Relaxed structures from a DFT study of Mo(N(CH3)2)4 adsorbed on Si-terminated hexagonal MoSi2(10-11)

They can include metastable forms and reference structures, such as a clean host or a free molecule. Learned potentials proposed many of the starting structures, and made any amorphous part.

A slab (C8H24Mo31N4Si70), relaxed in rev-vdW-DF2 with the first 45 atoms held:
137
Lattice="13.8718 0 0 -5.2924 12.8226 0 0 0 25" pbc="T T F"
Si 7.802 1.327 6.018
Si 2.546 1.763 6
Si 3.97 3.891 6.018
Si -1.287 4.328 6
Si 0.137 6.456 6.018
Si 8.752 6.892 6
Si -3.696 9.02 6.018
Si 4.919 9.457 6
Si 6.343 11.585 6.018
Si 1.086 12.021 6
Si 11.927 1.24 6.596
Si 8.094 3.804 6.596
Si 4.261 6.369 6.596
Si 0.429 8.933 6.596
Si -3.404 11.498 6.596
Si 5.538 2.025 7.139
Mo 0.258 2.458 7.148
Si 1.705 4.59 7.139
Mo 10.297 5.023 7.148
Si -2.128 7.154 7.139
Mo 6.464 7.587 7.148
Si 7.911 9.719 7.139
Mo 2.631 10.152 7.148
Si 4.079 12.283 7.139
Mo -1.202 12.716 7.148
Mo 9.633 1.958 7.717
Mo 5.8 4.523 7.717
Mo 1.968 7.087 7.717
Mo -1.865 9.652 7.717
Mo 8.174 12.216 7.717
Mo 7.054 0.176 8.287
Si 1.803 0.589 8.296
Mo 3.221 2.74 8.287
Si 11.842 3.153 8.296
Mo -0.612 5.305 8.287
Si 8.009 5.718 8.296
Mo 9.427 7.869 8.287
Si 4.176 8.282 8.296
Mo 5.594 10.434 8.287
Si 0.343 10.847 8.296
Si 11.172 0.112 8.839
Si 7.34 2.676 8.839
Si 3.507 5.241 8.839
Si -0.326 7.805 8.839
Si -4.159 10.37 8.839
Si 4.685 0.866 9.421
Si 13.312 1.327 9.381
Si 0.878 3.442 9.423
Si 9.474 3.887 9.391
Si 10.913 6.016 9.411
Si 5.639 6.457 9.375
Si 7.041 8.588 9.418
Si 1.809 9.018 9.381
Si 3.211 11.141 9.425
Si -2.02 11.576 9.376
Si 7.352 11.044 10.048
Si 8.803 0.789 10.091
Si 4.984 3.345 10.057
Si 1.139 5.914 10.082
Si -2.699 8.489 10.071
Mo 11.023 1.949 10.541
Si -1.394 4.146 10.518
Si 8.645 6.73 10.46
Mo 3.345 7.092 10.484
Mo -0.49 9.644 10.475
Mo -4.313 12.217 10.483
Si 2.404 1.554 10.574
Mo 7.201 4.527 10.592
Si 4.761 9.257 10.577
Si 0.956 11.803 10.596
Mo 6.543 1.458 11.141
Mo 5.077 11.738 11.124
Mo 2.713 4.05 11.173
Mo -1.131 6.62 11.171
Mo 8.905 9.197 11.177
Mo 0.076 2.22 11.625
Mo 10.14 4.819 11.609
Mo 6.283 7.386 11.603
Mo 2.436 9.92 11.617
Mo -1.382 12.468 11.605
Si 12.628 0.065 11.797
Si 4.905 5.293 11.829
Si 1.07 7.829 11.837
Si -2.757 10.392 11.837
Si 8.729 2.748 11.928
Si 4.202 2.094 12.201
Si 0.402 4.713 12.242
Si 10.452 7.311 12.224
Si 6.568 9.852 12.197
Si 2.78 12.383 12.271
Si 11.803 3.185 12.673
Si 6.327 3.362 12.741
Si 8.109 5.982 12.677
Si 1.688 0.375 12.822
Si 10.208 0.844 12.8
Si 2.598 6.133 12.849
Si 4.04 8.101 12.826
Si 0.188 10.61 12.785
Si -1.255 8.678 12.855
Si 8.806 11.257 12.861
H 5.989 0.032 14.258
Mo 8.521 1.948 14.42
N 10.473 0.586 14.592
N 6.55 3.343 14.559
H 5.906 11.411 14.602
H 4.127 11.544 14.599
H 5.082 1.793 14.726
H 10.821 4.101 14.813
H 5.936 5.379 14.799
H 11.856 2.158 14.991
H 7.7 5.096 14.976
C 5.05 11.985 14.995
H 12.525 0.52 15.139
C 5.384 2.714 15.232
H 4.525 3.408 15.225
C 6.704 4.684 15.182
H 1.387 11.516 15.213
C 1.134 12.594 15.229
C 11.629 1.139 15.32
N 7.611 0.558 15.505
N 9.202 3.182 15.823
C 10.339 4.09 15.796
H 9.998 5.123 16.008
H 0.365 12.732 16.016
H 5.057 11.91 16.091
H 5.645 2.479 16.276
H 6.579 4.6 16.27
H 11.412 1.151 16.402
H 11.087 3.828 16.571
C 8.122 0.183 16.82
H 2.957 11.91 16.892
H 9.081 0.666 17.039
C 8.596 3.255 17.149
H 7.644 2.715 17.196
H 8.42 4.307 17.442
H 7.398 0.473 17.607
H 9.278 2.825 17.909

A slab (C8H24Mo31N4Si70), relaxed in rev-vdW-DF2 with the first 45 atoms held:
137
Lattice="13.8718 0 0 -5.2924 12.8226 0 0 0 25" pbc="T T F"
Si 7.802 1.327 6.018
Si 2.546 1.763 6
Si 3.97 3.891 6.018
Si -1.287 4.328 6
Si 0.137 6.456 6.018
Si 8.752 6.892 6
Si -3.696 9.02 6.018
Si 4.919 9.457 6
Si 6.343 11.585 6.018
Si 1.086 12.021 6
Si 11.927 1.24 6.596
Si 8.094 3.804 6.596
Si 4.261 6.369 6.596
Si 0.429 8.933 6.596
Si -3.404 11.498 6.596
Si 5.538 2.025 7.139
Mo 0.258 2.458 7.148
Si 1.705 4.59 7.139
Mo 10.297 5.023 7.148
Si -2.128 7.154 7.139
Mo 6.464 7.587 7.148
Si 7.911 9.719 7.139
Mo 2.631 10.152 7.148
Si 4.079 12.283 7.139
Mo -1.202 12.716 7.148
Mo 9.633 1.958 7.717
Mo 5.8 4.523 7.717
Mo 1.968 7.087 7.717
Mo -1.865 9.652 7.717
Mo 8.174 12.216 7.717
Mo 7.054 0.176 8.287
Si 1.803 0.589 8.296
Mo 3.221 2.74 8.287
Si 11.842 3.153 8.296
Mo -0.612 5.305 8.287
Si 8.009 5.718 8.296
Mo 9.427 7.869 8.287
Si 4.176 8.282 8.296
Mo 5.594 10.434 8.287
Si 0.343 10.847 8.296
Si 11.172 0.112 8.839
Si 7.34 2.676 8.839
Si 3.507 5.241 8.839
Si -0.326 7.805 8.839
Si -4.159 10.37 8.839
Si 4.685 0.867 9.423
Si 13.312 1.328 9.378
Si 0.871 3.443 9.427
Si 9.473 3.889 9.387
Si 10.915 6.013 9.412
Si 5.638 6.456 9.376
Si 7.041 8.588 9.418
Si 1.809 9.019 9.381
Si 3.213 11.142 9.426
Si -2.02 11.577 9.377
Si 7.352 11.044 10.047
Si 8.803 0.79 10.092
Si 4.982 3.346 10.059
Si 1.136 5.912 10.086
Si -2.698 8.488 10.072
Mo 11.021 1.955 10.513
Si -1.403 4.138 10.547
Si 8.646 6.73 10.456
Mo 3.344 7.092 10.483
Mo -0.49 9.646 10.476
Mo -4.315 12.219 10.483
Si 2.402 1.555 10.578
Mo 7.202 4.528 10.589
Si 4.762 9.259 10.579
Si 0.957 11.806 10.6
Mo 6.546 1.462 11.145
Mo 5.082 11.745 11.129
Mo 2.709 4.05 11.173
Mo -1.133 6.619 11.172
Mo 8.906 9.197 11.175
Mo 0.064 2.216 11.627
Mo 10.136 4.813 11.604
Mo 6.283 7.388 11.601
Mo 2.437 9.921 11.617
Mo -1.382 12.47 11.607
Si 12.631 0.061 11.803
Si 4.905 5.293 11.839
Si 1.069 7.829 11.835
Si -2.756 10.393 11.838
Si 8.734 2.741 11.926
Si 4.204 2.098 12.208
Si 0.395 4.704 12.245
Si 10.449 7.305 12.224
Si 6.572 9.852 12.197
Si 2.792 12.391 12.27
Si 11.725 3.103 12.698
Si 6.322 3.378 12.741
Si 8.112 5.987 12.67
Si 1.684 0.376 12.825
Si 10.249 0.848 12.83
Si 2.595 6.13 12.847
Si 4.039 8.099 12.826
Si 0.19 10.612 12.787
Si -1.253 8.679 12.853
Si 8.811 11.248 12.861
H 6.01 0.057 14.248
Mo 8.566 1.944 14.426
N 10.482 0.527 14.618
N 6.6 3.356 14.554
H 5.861 11.335 14.606
H 4.087 11.515 14.594
H 5.114 1.823 14.742
H 6.014 5.401 14.799
H 10.913 4.06 14.85
H 11.892 2.065 15.044
H 7.776 5.092 14.968
C 5.018 11.928 15.001
H 12.525 0.412 15.188
C 5.433 2.742 15.243
H 4.583 3.447 15.244
C 6.775 4.695 15.177
H 1.39 11.533 15.204
C 1.147 12.614 15.221
C 11.641 1.049 15.364
N 7.63 0.566 15.506
N 9.26 3.171 15.831
C 10.414 4.059 15.824
H 10.088 5.098 16.031
H 0.375 12.758 16.004
H 5.017 11.835 16.096
H 5.703 2.505 16.284
H 6.654 4.613 16.265
H 11.412 1.055 16.444
H 11.142 3.782 16.612
C 8.124 0.19 16.827
H 2.937 11.915 16.906
H 9.09 0.655 17.05
H 7.684 2.723 17.189
C 8.644 3.248 17.152
H 8.48 4.301 17.447
H 7.398 0.497 17.606
H 9.313 2.806 17.916

A slab (C8H24Mo31N4Si70), relaxed in rev-vdW-DF2 with the first 45 atoms held:
137
Lattice="13.8718 0 0 -5.2924 12.8226 0 0 0 25" pbc="T T F"
Si 7.802 1.327 6.018
Si 2.546 1.763 6
Si 3.97 3.891 6.018
Si -1.287 4.328 6
Si 0.137 6.456 6.018
Si 8.752 6.892 6
Si -3.696 9.02 6.018
Si 4.919 9.457 6
Si 6.343 11.585 6.018
Si 1.086 12.021 6
Si 11.927 1.24 6.596
Si 8.094 3.804 6.596
Si 4.261 6.369 6.596
Si 0.429 8.933 6.596
Si -3.404 11.498 6.596
Si 5.538 2.025 7.139
Mo 0.258 2.458 7.148
Si 1.705 4.59 7.139
Mo 10.297 5.023 7.148
Si -2.128 7.154 7.139
Mo 6.464 7.587 7.148
Si 7.911 9.719 7.139
Mo 2.631 10.152 7.148
Si 4.079 12.283 7.139
Mo -1.202 12.716 7.148
Mo 9.633 1.958 7.717
Mo 5.8 4.523 7.717
Mo 1.968 7.087 7.717
Mo -1.865 9.652 7.717
Mo 8.174 12.216 7.717
Mo 7.054 0.176 8.287
Si 1.803 0.589 8.296
Mo 3.221 2.74 8.287
Si 11.842 3.153 8.296
Mo -0.612 5.305 8.287
Si 8.009 5.718 8.296
Mo 9.427 7.869 8.287
Si 4.176 8.282 8.296
Mo 5.594 10.434 8.287
Si 0.343 10.847 8.296
Si 11.172 0.112 8.839
Si 7.34 2.676 8.839
Si 3.507 5.241 8.839
Si -0.326 7.805 8.839
Si -4.159 10.37 8.839
Si 4.697 0.876 9.433
Si 13.313 1.323 9.369
Si 0.866 3.451 9.408
Si 9.477 3.886 9.386
Si 10.883 6.009 9.425
Si 5.643 6.449 9.377
Si 7.06 8.566 9.429
Si 1.81 9.016 9.375
Si 3.206 11.134 9.415
Si -2.026 11.587 9.381
Si 8.813 0.784 10.086
Si 4.968 3.345 10.088
Si 1.139 5.917 10.068
Si -2.698 8.473 10.063
Si 7.346 11.038 10.077
Si -1.41 4.145 10.524
Mo 7.179 4.521 10.484
Mo 3.343 7.085 10.485
Mo -0.487 9.656 10.481
Mo -4.321 12.212 10.502
Si 2.419 1.562 10.576
Mo 11.044 1.972 10.554
Si 8.61 6.685 10.598
Si 4.773 9.211 10.58
Si 0.937 11.818 10.595
Mo 5.053 11.688 11.089
Mo 6.555 1.489 11.2
Mo 2.701 4.051 11.173
Mo -1.123 6.628 11.163
Mo 8.912 9.177 11.178
Mo 0.092 2.249 11.584
Mo 10.14 4.784 11.628
Mo 6.279 7.333 11.612
Mo 2.443 9.911 11.612
Mo -1.408 12.486 11.637
Si 8.722 2.744 11.841
Si 4.902 5.254 11.846
Si 1.076 7.827 11.83
Si -2.726 10.352 11.786
Si 12.553 0.178 11.916
Si 4.208 2.133 12.248
Si 0.361 4.701 12.194
Si 10.408 7.257 12.236
Si 6.587 9.792 12.195
Si 2.742 12.353 12.245
Si 1.604 0.506 12.738
Si 10.236 0.759 12.729
Si 11.833 3.081 12.803
Si 7.897 5.511 12.838
Si 2.59 6.107 12.845
Si 4.038 8.075 12.829
Si -1.222 8.667 12.831
Si 0.203 10.641 12.832
Si 8.69 11.217 12.843
Si 6.42 3.567 12.85
Mo 13.225 0.337 14.447
H 5.597 10.989 14.38
H 1.595 2.671 14.485
N 11.938 2.65 14.609
N 8.993 11.071 14.655
H -0.147 3.81 14.763
H -2.989 10.109 14.803
H -2.906 11.891 14.798
H 7.293 9.795 14.856
H 10.014 1.82 15.032
H 10.053 3.604 14.955
H 8.853 9.027 15.202
C -3.485 11.031 15.155
C 10.613 2.707 15.281
C -1.104 3.682 15.28
H -1.622 4.659 15.295
C 8.273 9.959 15.313
C 5.486 11.434 15.378
H 4.455 11.834 15.443
H 2.733 1.744 15.499
C 1.714 2.179 15.458
N 6.444 12.507 15.594
N 0.708 1.145 15.662
H 5.578 10.64 16.145
H 1.651 2.941 16.259
H -0.907 3.369 16.319
H -3.488 11.021 16.255
H 10.745 2.761 16.37
H 8.142 10.176 16.387
C 11.513 0.265 16.913
C 0.883 0.57 16.993
H 10.453 0.541 17.058
H 12.133 1.155 17.071
H -5.049 12.514 17.142
H 1.935 0.277 17.167
H 6.472 12.345 17.697
H 0.623 1.321 17.765

A slab (C8H24Mo31N4Si70, net moment 0.6 μB), relaxed in rev-vdW-DF2 with the first 45 atoms held:
137
Lattice="13.8718 0 0 -5.2924 12.8226 0 0 0 25" pbc="T T F"
Si 7.802 1.327 6.018
Si 2.546 1.763 6
Si 3.97 3.891 6.018
Si -1.287 4.328 6
Si 0.137 6.456 6.018
Si 8.752 6.892 6
Si -3.696 9.02 6.018
Si 4.919 9.457 6
Si 6.343 11.585 6.018
Si 1.086 12.021 6
Si 11.927 1.24 6.596
Si 8.094 3.804 6.596
Si 4.261 6.369 6.596
Si 0.429 8.933 6.596
Si -3.404 11.498 6.596
Si 5.538 2.025 7.139
Mo 0.258 2.458 7.148
Si 1.705 4.59 7.139
Mo 10.297 5.023 7.148
Si -2.128 7.154 7.139
Mo 6.464 7.587 7.148
Si 7.911 9.719 7.139
Mo 2.631 10.152 7.148
Si 4.079 12.283 7.139
Mo -1.202 12.716 7.148
Mo 9.633 1.958 7.717
Mo 5.8 4.523 7.717
Mo 1.968 7.087 7.717
Mo -1.865 9.652 7.717
Mo 8.174 12.216 7.717
Mo 7.054 0.176 8.287
Si 1.803 0.589 8.296
Mo 3.221 2.74 8.287
Si 11.842 3.153 8.296
Mo -0.612 5.305 8.287
Si 8.009 5.718 8.296
Mo 9.427 7.869 8.287
Si 4.176 8.282 8.296
Mo 5.594 10.434 8.287
Si 0.343 10.847 8.296
Si 11.172 0.112 8.839
Si 7.34 2.676 8.839
Si 3.507 5.241 8.839
Si -0.326 7.805 8.839
Si -4.159 10.37 8.839
Si 4.693 0.872 9.422
Si 13.315 1.326 9.398
Si 0.88 3.448 9.412
Si 9.472 3.886 9.386
Si 10.877 6.018 9.425
Si 5.643 6.449 9.371
Si 7.06 8.564 9.426
Si 1.804 9.014 9.378
Si 3.206 11.132 9.416
Si -2.024 11.581 9.38
Si 8.807 0.776 10.074
Si 4.971 3.343 10.083
Si 1.139 5.924 10.064
Si -2.707 8.483 10.083
Si 7.344 11.029 10.07
Si -1.39 4.143 10.489
Mo 7.176 4.526 10.478
Mo 3.344 7.082 10.489
Mo -0.492 9.649 10.484
Mo -4.338 12.228 10.491
Si 2.419 1.557 10.563
Mo 11.041 1.946 10.58
Si 8.609 6.691 10.598
Si 4.763 9.214 10.559
Si 0.942 11.811 10.59
Mo 5.061 11.678 11.104
Mo 6.542 1.481 11.179
Mo 2.703 4.05 11.161
Mo -1.131 6.62 11.165
Mo 8.902 9.201 11.204
Mo 0.118 2.232 11.646
Mo 10.116 4.802 11.624
Mo 6.274 7.329 11.609
Mo 2.44 9.907 11.608
Mo -1.389 12.484 11.613
Si 4.893 5.255 11.84
Si 1.065 7.826 11.843
Si -2.725 10.368 11.842
Si 12.58 0.13 11.858
Si 8.763 2.687 11.879
Si 4.206 2.119 12.225
Si 0.408 4.737 12.196
Si 10.421 7.277 12.248
Si 6.524 9.773 12.188
Si 2.755 12.36 12.247
Si 10.192 0.752 12.728
Si 11.893 3.3 12.691
Si 6.426 3.542 12.826
Si 7.865 5.507 12.831
Si 4.04 8.083 12.826
Si 0.207 10.629 12.827
Si 8.74 11.253 12.76
Si 1.686 0.507 12.871
Si 2.594 6.119 12.856
Si -1.238 8.665 12.855
H 5.197 11.305 14.437
Mo 13.401 0.406 14.484
N 10.806 0.592 14.469
H 0.476 3.429 14.587
N 1.828 0.412 14.725
H 2.231 2.501 14.776
H 6.996 10.303 14.794
H -1.755 11.983 14.849
H -3.31 11.114 14.923
H 9.161 1.852 15.021
H 10.751 2.667 15
H 3.84 12.234 15.115
C 4.943 12.173 15.056
H 3.594 1.46 15.242
C 10.236 1.73 15.247
C -2.786 12.025 15.241
C 2.499 1.586 15.315
C -0.061 3.34 15.537
H -0.88 4.088 15.527
N -0.599 2 15.719
H 8.437 9.729 15.668
C 7.583 10.434 15.71
N 8.054 11.807 15.86
H 5.345 12.041 16.072
H 10.334 1.53 16.32
H -2.742 12.057 16.339
H 2.228 1.694 16.378
H 0.621 3.615 16.367
H 6.955 10.146 16.574
C 12.696 1.941 17.058
H 12.181 0.992 17.241
H 11.981 2.768 17.221
C 8.678 11.93 17.177
H 0.616 0.065 17.29
H -4.472 11.111 17.348
H -0.381 2.06 17.822
H 7.908 11.848 17.968
